Relaxed structures: CuZn(110) on YAlO3(001) (orthorhombic perovskite structure)

The metal film is strained to fit the substrate, and the learned potential PET-MAD placed it. DFT then relaxed the substrate's upper half and the film's two nearest planes, with the rest of the film rigid.

The interface (8 Al, 12 Cu, 24 O, 8 Y and 12 Zn atoms), relaxed in r2SCAN+rVV10:
64
Lattice="5.3105 0 0 0 7.3621 0 0 0 28.6525" pbc="T T F"
O 4.372 0.128 5.5
O 4.373 3.552 5.5
O 2.663 5.521 6.019
Y 0.112 1.84 6.329
Y 5.104 5.521 6.279
O 2.458 1.84 6.543
Al 2.821 3.731 6.464
Al 2.821 7.311 6.464
O 1.14 3.955 7.418
O 1.14 7.088 7.418
O 3.744 3.965 8.01
O 3.743 7.078 8.011
O 5.176 1.84 8.546
Y 2.369 5.521 8.914
Y 2.899 1.84 9.026
Al 0.015 3.682 8.976
Al 0.015 7.361 8.976
O 0.138 5.521 9.398
O 1.557 0.323 10.051
O 1.557 3.358 10.051
O 4.215 0.321 10.538
O 4.214 3.359 10.537
O 2.795 5.522 11.141
Y 0.276 1.842 11.5
Al 2.655 3.697 11.602
Y 5.028 5.521 11.606
Al 2.655 7.345 11.598
O 2.539 1.839 12.011
O 1.063 3.982 12.55
O 1.068 7.058 12.554
O 3.747 4.015 13.204
O 3.747 7.03 13.208
O 5.119 1.841 13.779
Al 0.097 3.693 14.061
Al 0.102 7.349 14.063
Y 2.862 1.829 14.22
Y 2.478 5.527 14.441
O 0.118 5.518 14.64
O 1.61 3.431 15.04
O 1.591 0.246 15.065
Zn 5.251 5.481 16.782
Cu 1.211 0.481 17.005
Zn 3.889 0.59 17.032
Zn 1.694 3.16 16.985
Cu 4.283 3.083 17.086
Cu 2.811 5.536 17.318
Zn 0.166 1.846 18.933
Cu 2.764 1.868 18.904
Cu 0.978 4.423 18.932
Cu 4.617 6.685 19.003
Zn 3.682 4.252 19.129
Zn 1.93 6.852 19.095
Cu 1.126 0.702 20.984
Zn 3.781 0.702 20.984
Zn 2.011 3.156 20.984
Cu 4.666 3.156 20.984
Zn 0.241 5.61 20.984
Cu 2.896 5.61 20.984
Zn 0.241 1.929 23.039
Cu 2.896 1.929 23.04
Cu 1.126 4.383 23.04
Zn 3.781 4.383 23.039
Zn 2.011 6.837 23.039
Cu 4.666 6.837 23.04

The strained film alone (12 Cu and 12 Zn atoms), relaxed in r2SCAN+rVV10:
24
Lattice="5.3105 0 0 0 7.3621 0 0 0 28.6525" pbc="T T F"
Zn 3.662 0.593 17.022
Zn 1.847 3.068 17.015
Zn 0.106 5.512 16.999
Cu 1.012 0.576 17.119
Cu 4.487 3.077 17.115
Cu 2.758 5.513 17.131
Zn 0.155 1.868 19.014
Cu 2.807 1.879 19.02
Cu 1.045 4.33 19.021
Cu 4.609 6.771 19.021
Zn 3.705 4.332 19.056
Zn 1.954 6.787 19.055
Cu 1.126 0.702 20.984
Zn 3.781 0.702 20.984
Zn 2.011 3.156 20.984
Cu 4.666 3.156 20.984
Zn 0.241 5.61 20.984
Cu 2.896 5.61 20.984
Zn 0.241 1.929 23.039
Cu 2.896 1.929 23.04
Cu 1.126 4.383 23.04
Zn 3.781 4.383 23.039
Zn 2.011 6.837 23.039
Cu 4.666 6.837 23.04

The substrate's slab alone (8 Al, 24 O and 8 Y atoms), relaxed in r2SCAN+rVV10:
40
Lattice="5.3105 0 0 0 7.3621 0 0 0 28.6525" pbc="T T F"
O 4.372 0.128 5.5
O 4.373 3.552 5.5
O 2.663 5.521 6.019
Y 0.112 1.84 6.329
Y 5.104 5.521 6.279
O 2.458 1.84 6.543
Al 2.821 3.731 6.464
Al 2.821 7.311 6.464
O 1.14 3.955 7.418
O 1.14 7.088 7.418
O 3.744 3.965 8.01
O 3.743 7.078 8.011
O 5.176 1.84 8.546
Y 2.369 5.521 8.914
Y 2.899 1.84 9.026
Al 0.015 3.682 8.976
Al 0.015 7.361 8.976
O 0.138 5.521 9.398
O 1.557 0.323 10.051
O 1.557 3.358 10.051
O 4.215 0.342 10.522
O 4.215 3.339 10.522
O 2.8 5.522 11.151
Y 0.246 1.84 11.54
Al 2.671 0.001 11.582
Al 2.671 3.68 11.582
Y 5.026 5.522 11.642
O 2.513 1.841 12.019
O 1.092 3.972 12.549
O 1.092 7.072 12.549
O 3.798 3.957 13.14
O 3.798 7.087 13.14
O 5.115 1.841 14.016
Al 0.168 3.734 14.095
Al 0.168 7.309 14.095
Y 2.77 1.84 14.232
Y 2.453 5.522 14.279
O 0.006 5.522 14.544
O 1.72 0.127 15.058
O 1.72 3.554 15.058

The strained film alone (12 Cu and 12 Zn atoms), relaxed in r2SCAN+rVV10:
24
Lattice="5.3105 0 0 0 7.3621 0 0 0 28.6525" pbc="T T F"
Zn 2.754 2.332 17.448
Zn 0.984 4.786 17.448
Zn 4.524 7.24 17.448
Cu 0.099 2.333 17.563
Cu 3.639 4.786 17.563
Cu 1.869 7.24 17.563
Zn 0.981 1.104 19.488
Cu 3.636 1.104 19.466
Cu 1.866 3.558 19.466
Zn 4.521 3.558 19.488
Cu 0.096 6.012 19.466
Zn 2.751 6.012 19.488
Cu 0.1 2.335 21.441
Zn 2.755 2.335 21.441
Zn 0.985 4.789 21.441
Cu 3.641 4.789 21.441
Cu 1.87 7.243 21.441
Zn 4.526 7.243 21.441
Zn 0.985 1.108 23.496
Cu 3.641 1.108 23.496
Cu 1.87 3.562 23.496
Zn 4.526 3.562 23.496
Cu 0.1 6.016 23.496
Zn 2.755 6.016 23.496
